Relaxed point defects in Ba2RuO3 (Immm)

Each is one defect in a periodic cell, named by the atoms that it adds and removes. Nearby atoms may have rearranged, and its site needn't be the most stable one. Unless it was free, the lattice is the bulk crystal's, which may come from another functional.

One O vacancy (Ba24O35Ru12), relaxed in r2SCAN:
71
Lattice="-7.7324 8.0325 0 -9.6663 -2.0089 -6.7787 -9.6663 -2.0089 6.7787" pbc="T T T"
Ba -11.574 0.003 -4.771
Ba -15.444 4.005 -4.773
O -13.537 1.968 -4.662
O -17.381 6.021 -4.669
O -19.35 0.002 -2.11
O -15.487 -0.029 -2.125
O -3.846 0.027 -2.125
O -19.344 3.986 -2.104
O -15.438 3.979 -2.104
O -7.721 4.045 -2.104
O -23.194 4.054 -2.116
O -11.627 4.052 -2.104
Ba -17.424 -2.013 -2.007
Ba -13.535 -1.985 -1.965
O -11.432 -0.003 -1.971
O -7.9 0.002 -1.971
Ba -21.288 2.017 -2.006
Ba -17.399 1.974 -2.007
Ba -13.544 1.977 -1.968
Ba -5.798 1.983 -1.965
Ba -9.673 2.111 -2.008
Ba -17.391 5.92 -2.008
Ba -13.521 6.054 -1.968
Ba -9.666 6.058 -2.007
Ru -19.312 -4.008 0
O -21.285 -0.014 0
Ru -19.353 -0.011 0
O -17.439 -0.035 0
Ru -15.496 -0.025 0
O -13.589 0.002 0
Ru -11.345 -0.002 0
Ru -7.988 0.001 0
O -5.744 -0.003 0
Ru -3.837 0.024 0
O -1.893 0.034 0
O -17.395 3.948 0
O -25.112 4.027 0
Ru -23.193 4.039 0
O -21.261 4.025 0
Ru -19.333 3.985 0
Ru -15.458 3.982 0
O -13.532 4.016 0
Ru -11.606 4.049 0
Ru -7.731 4.047 0
O -5.804 4.007 0
Ru -3.872 3.992 0
O -9.67 4.083 0
Ba -17.424 -2.013 2.007
Ba -13.535 -1.985 1.965
O -11.432 -0.003 1.971
O -7.9 0.002 1.971
Ba -21.288 2.017 2.006
Ba -17.399 1.974 2.007
Ba -13.544 1.977 1.968
Ba -5.798 1.983 1.965
Ba -9.673 2.111 2.008
Ba -17.391 5.92 2.008
Ba -13.521 6.054 1.968
Ba -9.666 6.058 2.007
O -19.35 0.002 2.11
O -15.487 -0.029 2.125
O -3.846 0.027 2.125
O -19.344 3.986 2.104
O -15.438 3.979 2.104
O -7.721 4.045 2.104
O -23.194 4.054 2.116
O -11.627 4.052 2.104
O -13.537 1.968 4.662
O -17.381 6.021 4.669
Ba -11.574 0.003 4.771
Ba -15.444 4.005 4.773
